Relaxed structures from a DFT study of Al(CH3)3Cl adsorbed on Rh(211)

They can include metastable forms and reference structures, such as a clean host or a free molecule. Learned potentials proposed many of the starting structures, and made any amorphous part.

A slab (AlC3ClH9Rh72), relaxed in rev-vdW-DF2 with the first 36 atoms held:
86
Lattice="10.4379 0 0 -2.0876 10.227 0 0 0 27.5" pbc="T T F"
Rh 9.394 0.852 6
Rh 7.307 2.557 6
Rh 5.219 4.261 6
Rh 3.131 5.966 6
Rh 1.044 7.67 6
Rh -1.044 9.375 6
Rh 3.479 0 6.778
Rh 1.392 1.704 6.778
Rh -0.696 3.409 6.778
Rh 7.654 5.114 6.778
Rh 5.567 6.818 6.778
Rh 3.479 8.523 6.778
Rh 5.915 0.852 7.556
Rh 3.827 2.557 7.556
Rh 1.74 4.261 7.556
Rh -0.348 5.966 7.556
Rh 8.002 7.67 7.556
Rh 5.915 9.375 7.556
Rh 0 0 8.334
Rh 8.35 1.704 8.334
Rh 6.263 3.409 8.334
Rh 4.175 5.114 8.334
Rh 2.088 6.818 8.334
Rh 0 8.523 8.334
Rh 2.436 0.852 9.112
Rh 0.348 2.557 9.112
Rh 8.698 4.261 9.112
Rh 6.611 5.966 9.112
Rh 4.523 7.67 9.112
Rh 2.436 9.375 9.112
Rh 6.959 0 9.89
Rh 4.871 1.704 9.89
Rh 2.783 3.409 9.89
Rh 0.696 5.114 9.89
Rh -1.392 6.818 9.89
Rh 6.959 8.523 9.89
Rh 9.385 0.842 10.634
Rh 1.035 7.659 10.634
Rh -1.051 9.366 10.633
Rh 7.287 2.547 10.653
Rh 5.204 4.242 10.727
Rh 3.126 5.945 10.653
Rh 1.377 1.682 11.387
Rh 9.72 3.389 11.382
Rh 7.627 5.087 11.406
Rh 5.546 6.786 11.407
Rh 3.464 8.497 11.382
Rh 1.373 10.208 11.387
Rh 5.887 0.873 12.21
Rh 3.838 2.57 12.213
Rh 1.766 4.238 12.21
Rh -0.358 5.944 12.178
Rh 8.011 7.681 12.153
Rh 5.896 9.36 12.178
Rh 8.371 1.667 12.937
Rh 2.046 6.83 12.937
Rh -0.009 8.517 13.017
Rh 8.347 10.216 13.017
Rh 6.323 3.383 13.355
Rh 4.139 5.167 13.354
Rh 2.381 0.786 13.675
Rh 0.327 2.513 13.664
Rh 8.753 4.29 13.748
Rh 6.663 6.029 13.714
Rh 4.54 7.729 13.749
Rh 2.397 9.345 13.664
Rh 0.657 5.066 14.419
Rh -1.381 6.832 14.416
Rh 6.971 8.536 14.416
Rh 4.832 10.178 14.419
Rh 4.768 1.549 14.464
Rh 2.652 3.277 14.464
C 7.403 2.969 15.204
C 3.525 6.142 15.208
H 7.724 1.898 15.255
H 2.411 6.23 15.265
Al 5.408 4.494 15.401
H 8.362 3.558 15.464
H 3.898 7.207 15.46
H 6.861 3.106 16.165
H 3.781 5.651 16.171
Cl 4.016 2.787 16.477
C 6.122 5.361 17.041
H 7.219 5.28 17.084
H 5.882 6.436 17.052
H 5.709 4.908 17.958

A slab (AlC3ClH9Rh72), relaxed in rev-vdW-DF2 with the first 36 atoms held:
86
Lattice="10.4379 0 0 -2.0876 10.227 0 0 0 27.5" pbc="T T F"
Rh 9.394 0.852 6
Rh 7.307 2.557 6
Rh 5.219 4.261 6
Rh 3.131 5.966 6
Rh 1.044 7.67 6
Rh -1.044 9.375 6
Rh 3.479 0 6.778
Rh 1.392 1.704 6.778
Rh -0.696 3.409 6.778
Rh 7.654 5.114 6.778
Rh 5.567 6.818 6.778
Rh 3.479 8.523 6.778
Rh 5.915 0.852 7.556
Rh 3.827 2.557 7.556
Rh 1.74 4.261 7.556
Rh -0.348 5.966 7.556
Rh 8.002 7.67 7.556
Rh 5.915 9.375 7.556
Rh 0 0 8.334
Rh 8.35 1.704 8.334
Rh 6.263 3.409 8.334
Rh 4.175 5.114 8.334
Rh 2.088 6.818 8.334
Rh 0 8.523 8.334
Rh 2.436 0.852 9.112
Rh 0.348 2.557 9.112
Rh 8.698 4.261 9.112
Rh 6.611 5.966 9.112
Rh 4.523 7.67 9.112
Rh 2.436 9.375 9.112
Rh 6.959 0 9.89
Rh 4.871 1.704 9.89
Rh 2.783 3.409 9.89
Rh 0.696 5.114 9.89
Rh -1.392 6.818 9.89
Rh 6.959 8.523 9.89
Rh 7.295 2.541 10.648
Rh 1.028 7.663 10.648
Rh 9.385 0.839 10.652
Rh 5.203 4.244 10.658
Rh 3.116 5.95 10.658
Rh -1.053 9.363 10.656
Rh 1.38 1.685 11.398
Rh 9.734 3.386 11.392
Rh 7.636 5.09 11.393
Rh 5.55 6.799 11.39
Rh 3.458 8.502 11.392
Rh 1.358 10.218 11.431
Rh 5.907 0.856 12.185
Rh 3.836 2.554 12.229
Rh 1.759 4.255 12.197
Rh -0.341 5.96 12.177
Rh 8.003 7.67 12.172
Rh 5.914 9.379 12.174
Rh 10.429 0.001 13.028
Rh 8.345 1.708 13.025
Rh 6.275 3.422 13.026
Rh 4.166 5.092 13.01
Rh 2.09 6.819 13.031
Rh 0.001 8.506 13.035
Rh 2.445 0.828 13.723
Rh 0.305 2.579 13.666
Rh 8.688 4.257 13.691
Rh 6.607 5.959 13.689
Rh 4.521 7.657 13.686
Rh 2.445 9.348 13.693
Rh 0.641 5.09 14.416
Rh 9.008 6.777 14.411
Rh 6.928 8.47 14.411
Rh 4.865 10.163 14.402
Rh 4.936 1.687 14.46
Rh 2.725 3.333 14.674
H 3.701 5.661 15.338
H 1.712 0.603 15.441
C 1.986 1.607 15.942
C 3.466 4.917 16.117
H 1.011 1.936 16.336
H 4.428 4.888 16.687
H 2.541 1.152 16.8
Cl 5.531 1.928 16.815
H 2.689 5.343 16.772
Al 3.549 2.954 16.886
C 2.95 3.077 18.738
H 1.909 3.433 18.798
H 3 2.106 19.254
H 3.572 3.781 19.311

A slab (AlC3ClH9Rh72), relaxed in rev-vdW-DF2 with the first 36 atoms held:
86
Lattice="10.4379 0 0 -2.0876 10.227 0 0 0 27.5" pbc="T T F"
Rh 9.394 0.852 6
Rh 7.307 2.557 6
Rh 5.219 4.261 6
Rh 3.131 5.966 6
Rh 1.044 7.67 6
Rh -1.044 9.375 6
Rh 3.479 0 6.778
Rh 1.392 1.704 6.778
Rh -0.696 3.409 6.778
Rh 7.654 5.114 6.778
Rh 5.567 6.818 6.778
Rh 3.479 8.523 6.778
Rh 5.915 0.852 7.556
Rh 3.827 2.557 7.556
Rh 1.74 4.261 7.556
Rh -0.348 5.966 7.556
Rh 8.002 7.67 7.556
Rh 5.915 9.375 7.556
Rh 0 0 8.334
Rh 8.35 1.704 8.334
Rh 6.263 3.409 8.334
Rh 4.175 5.114 8.334
Rh 2.088 6.818 8.334
Rh 0 8.523 8.334
Rh 2.436 0.852 9.112
Rh 0.348 2.557 9.112
Rh 8.698 4.261 9.112
Rh 6.611 5.966 9.112
Rh 4.523 7.67 9.112
Rh 2.436 9.375 9.112
Rh 6.959 0 9.89
Rh 4.871 1.704 9.89
Rh 2.783 3.409 9.89
Rh 0.696 5.114 9.89
Rh -1.392 6.818 9.89
Rh 6.959 8.523 9.89
Rh 1.035 7.656 10.648
Rh 9.383 0.839 10.652
Rh 7.294 2.546 10.653
Rh 5.212 4.251 10.654
Rh 3.125 5.949 10.652
Rh -1.058 9.359 10.651
Rh 1.382 1.674 11.417
Rh 9.725 3.386 11.396
Rh 7.635 5.093 11.399
Rh 5.553 6.793 11.398
Rh 3.463 8.5 11.393
Rh 1.366 10.209 11.411
Rh 5.918 0.85 12.172
Rh 3.816 2.542 12.185
Rh 1.734 4.263 12.178
Rh -0.355 5.97 12.186
Rh 8 7.663 12.219
Rh 5.923 9.365 12.186
Rh 10.428 0.005 13.004
Rh 8.352 1.71 13.037
Rh 6.261 3.408 13.043
Rh 4.177 5.109 13.043
Rh 2.096 6.819 13.029
Rh 0.006 8.509 12.998
Rh 0.339 2.555 13.689
Rh 8.693 4.244 13.693
Rh 6.605 5.955 13.698
Rh 4.507 7.658 13.69
Rh 2.439 9.361 13.682
Rh 2.429 0.83 13.8
Rh 4.865 1.677 14.413
Rh 2.76 3.391 14.415
Rh 0.685 5.066 14.412
Rh 9.038 6.79 14.448
Rh 4.821 10.195 14.404
Rh 6.911 8.506 14.455
H -0.47 9.839 15.219
H 7.455 9.965 15.881
C 2.044 0.164 16.104
H 3.11 0.022 16.313
H 1.653 1.169 16.313
H 7.168 8.184 16.482
Cl -0.521 7.011 16.671
C 7.42 9.249 16.747
Al -1.11 9.165 17.364
H 6.623 9.603 17.416
C -0.611 9.277 19.257
H 0.462 9.086 19.407
H 1.258 0.05 19.665
H -1.168 8.544 19.861

A slab (AlC3ClH9Rh72), relaxed in rev-vdW-DF2 with the first 36 atoms held:
86
Lattice="10.4379 0 0 -2.0876 10.227 0 0 0 27.5" pbc="T T F"
Rh 9.394 0.852 6
Rh 7.307 2.557 6
Rh 5.219 4.261 6
Rh 3.131 5.966 6
Rh 1.044 7.67 6
Rh -1.044 9.375 6
Rh 3.479 0 6.778
Rh 1.392 1.704 6.778
Rh -0.696 3.409 6.778
Rh 7.654 5.114 6.778
Rh 5.567 6.818 6.778
Rh 3.479 8.523 6.778
Rh 5.915 0.852 7.556
Rh 3.827 2.557 7.556
Rh 1.74 4.261 7.556
Rh -0.348 5.966 7.556
Rh 8.002 7.67 7.556
Rh 5.915 9.375 7.556
Rh 0 0 8.334
Rh 8.35 1.704 8.334
Rh 6.263 3.409 8.334
Rh 4.175 5.114 8.334
Rh 2.088 6.818 8.334
Rh 0 8.523 8.334
Rh 2.436 0.852 9.112
Rh 0.348 2.557 9.112
Rh 8.698 4.261 9.112
Rh 6.611 5.966 9.112
Rh 4.523 7.67 9.112
Rh 2.436 9.375 9.112
Rh 6.959 0 9.89
Rh 4.871 1.704 9.89
Rh 2.783 3.409 9.89
Rh 0.696 5.114 9.89
Rh -1.392 6.818 9.89
Rh 6.959 8.523 9.89
Rh 7.302 2.544 10.647
Rh 9.385 0.835 10.656
Rh 5.205 4.246 10.651
Rh 3.113 5.949 10.652
Rh 1.032 7.656 10.652
Rh -1.057 9.361 10.655
Rh 1.377 1.68 11.396
Rh 9.727 3.389 11.407
Rh 7.641 5.092 11.396
Rh 5.547 6.796 11.393
Rh 3.459 8.498 11.394
Rh 1.372 10.203 11.398
Rh 5.916 0.85 12.181
Rh 3.838 2.546 12.208
Rh 1.756 4.246 12.2
Rh -0.342 5.96 12.18
Rh 7.998 7.676 12.176
Rh 5.898 9.387 12.203
Rh 0.001 0.004 13.045
Rh 8.357 1.71 13.025
Rh 6.266 3.414 13.007
Rh 4.18 5.119 13.019
Rh 2.087 6.815 13.04
Rh -0.004 8.52 13.037
Rh 2.414 0.84 13.691
Rh 0.354 2.555 13.698
Rh 8.688 4.253 13.714
Rh 6.605 5.967 13.685
Rh 4.519 7.654 13.69
Rh 2.418 9.335 13.683
Rh 4.83 1.64 14.406
Rh 0.66 5.084 14.42
Rh 9.012 6.785 14.414
Rh 6.932 8.475 14.418
Rh 4.872 10.182 14.447
Rh 2.759 3.408 14.478
H 4.392 4.179 15.597
H 7.514 3.627 15.725
Cl 5.87 0.93 16.486
H 3.379 2.852 16.532
C 3.963 3.8 16.563
H 7.218 5.149 16.626
C 7.337 4.057 16.738
H 3.401 4.594 17.075
H 8.236 3.867 17.346
Al 5.7 3.211 17.468
C 5.514 2.74 19.366
H 4.638 2.099 19.552
H 6.404 2.211 19.74
H 5.392 3.649 19.979

A slab (AlC3ClH9Rh72), relaxed in rev-vdW-DF2 with the first 36 atoms held:
86
Lattice="10.4379 0 0 -2.0876 10.227 0 0 0 27.5" pbc="T T F"
Rh 9.394 0.852 6
Rh 7.307 2.557 6
Rh 5.219 4.261 6
Rh 3.131 5.966 6
Rh 1.044 7.67 6
Rh -1.044 9.375 6
Rh 3.479 0 6.778
Rh 1.392 1.704 6.778
Rh -0.696 3.409 6.778
Rh 7.654 5.114 6.778
Rh 5.567 6.818 6.778
Rh 3.479 8.523 6.778
Rh 5.915 0.852 7.556
Rh 3.827 2.557 7.556
Rh 1.74 4.261 7.556
Rh -0.348 5.966 7.556
Rh 8.002 7.67 7.556
Rh 5.915 9.375 7.556
Rh 0 0 8.334
Rh 8.35 1.704 8.334
Rh 6.263 3.409 8.334
Rh 4.175 5.114 8.334
Rh 2.088 6.818 8.334
Rh 0 8.523 8.334
Rh 2.436 0.852 9.112
Rh 0.348 2.557 9.112
Rh 8.698 4.261 9.112
Rh 6.611 5.966 9.112
Rh 4.523 7.67 9.112
Rh 2.436 9.375 9.112
Rh 6.959 0 9.89
Rh 4.871 1.704 9.89
Rh 2.783 3.409 9.89
Rh 0.696 5.114 9.89
Rh -1.392 6.818 9.89
Rh 6.959 8.523 9.89
Rh 9.383 0.842 10.649
Rh 7.291 2.545 10.656
Rh 5.207 4.247 10.655
Rh 3.118 5.951 10.654
Rh 1.03 7.652 10.658
Rh -1.054 9.358 10.655
Rh 1.375 1.685 11.393
Rh 9.721 3.393 11.397
Rh 7.635 5.096 11.396
Rh 5.547 6.795 11.396
Rh 3.459 8.499 11.396
Rh 1.376 10.204 11.396
Rh 5.929 0.838 12.205
Rh 3.833 2.553 12.179
Rh 1.732 4.267 12.181
Rh -0.366 5.981 12.204
Rh 7.991 7.68 12.208
Rh 5.915 9.374 12.183
Rh 0.013 0.011 13.016
Rh 8.355 1.711 13.028
Rh 6.263 3.409 13.044
Rh 4.172 5.112 13.036
Rh 2.081 6.818 13.04
Rh 0.001 8.525 13.036
Rh 2.428 0.85 13.692
Rh 0.346 2.546 13.692
Rh 8.696 4.244 13.69
Rh 6.591 5.952 13.683
Rh 4.493 7.649 13.689
Rh 2.418 9.366 13.693
Rh 4.824 1.668 14.419
Rh 2.753 3.37 14.414
Rh 0.672 5.06 14.42
Rh 6.934 8.504 14.409
Rh 4.817 10.208 14.45
Rh 9.025 6.763 14.47
H 7.998 6.207 16.137
H 5.15 6.097 16.24
H 8.803 7.921 16.392
Cl 6.163 9.587 16.438
C 8.439 6.969 16.839
C 5.177 6.344 17.319
H -1.206 6.51 17.444
H 4.211 6.816 17.566
Al 6.703 7.498 17.778
H 5.22 5.383 17.862
C 6.94 8.367 19.524
H 7.72 9.144 19.503
H 6.007 8.836 19.871
H 7.238 7.626 20.284

A slab (AlC3ClH9Rh72), relaxed in rev-vdW-DF2 with the first 36 atoms held:
86
Lattice="10.4379 0 0 -2.0876 10.227 0 0 0 27.5" pbc="T T F"
Rh 9.394 0.852 6
Rh 7.307 2.557 6
Rh 5.219 4.261 6
Rh 3.131 5.966 6
Rh 1.044 7.67 6
Rh -1.044 9.375 6
Rh 3.479 0 6.778
Rh 1.392 1.704 6.778
Rh -0.696 3.409 6.778
Rh 7.654 5.114 6.778
Rh 5.567 6.818 6.778
Rh 3.479 8.523 6.778
Rh 5.915 0.852 7.556
Rh 3.827 2.557 7.556
Rh 1.74 4.261 7.556
Rh -0.348 5.966 7.556
Rh 8.002 7.67 7.556
Rh 5.915 9.375 7.556
Rh 0 0 8.334
Rh 8.35 1.704 8.334
Rh 6.263 3.409 8.334
Rh 4.175 5.114 8.334
Rh 2.088 6.818 8.334
Rh 0 8.523 8.334
Rh 2.436 0.852 9.112
Rh 0.348 2.557 9.112
Rh 8.698 4.261 9.112
Rh 6.611 5.966 9.112
Rh 4.523 7.67 9.112
Rh 2.436 9.375 9.112
Rh 6.959 0 9.89
Rh 4.871 1.704 9.89
Rh 2.783 3.409 9.89
Rh 0.696 5.114 9.89
Rh -1.392 6.818 9.89
Rh 6.959 8.523 9.89
Rh 9.391 0.841 10.65
Rh 7.298 2.55 10.645
Rh 5.214 4.256 10.649
Rh 3.127 5.96 10.649
Rh 1.038 7.661 10.645
Rh -1.054 9.37 10.65
Rh 9.727 3.377 11.403
Rh 7.646 5.084 11.423
Rh 5.55 6.797 11.395
Rh 3.452 8.509 11.423
Rh 1.364 10.206 11.404
Rh 1.366 1.673 11.473
Rh 5.909 0.843 12.165
Rh 3.801 2.547 12.175
Rh 1.735 4.234 12.175
Rh -0.356 5.958 12.165
Rh 7.996 7.678 12.183
Rh 5.923 9.37 12.183
Rh 8.328 1.689 12.98
Rh 6.237 3.412 13.024
Rh 2.096 6.793 13.024
Rh -0.011 8.497 12.98
Rh 8.344 10.219 13.037
Rh 4.171 5.108 13.051
Rh 8.667 4.25 13.731
Rh 6.601 5.963 13.694
Rh 4.522 7.66 13.694
Rh 2.43 9.342 13.731
Rh 2.472 0.781 13.887
Rh 0.27 2.579 13.886
Rh 4.911 1.734 14.402
Rh 2.772 3.395 14.431
Rh 0.717 5.159 14.401
Rh 9.028 6.793 14.403
Rh 4.85 10.204 14.403
Rh 6.942 8.502 14.465
H 8.488 3.691 15.499
H 1.916 9.056 15.5
C 9.435 3.016 15.576
C 1.066 9.849 15.577
Al 0.818 1.003 15.704
H 8.946 2.101 15.959
H 0.267 9.186 15.96
H 3.515 0.279 16.383
H -0.431 3.503 16.382
Cl 7.773 9.522 16.451
H 2.039 2.527 17.399
C 1.355 1.666 17.487
H 1.867 0.882 18.066
H 0.48 1.987 18.074
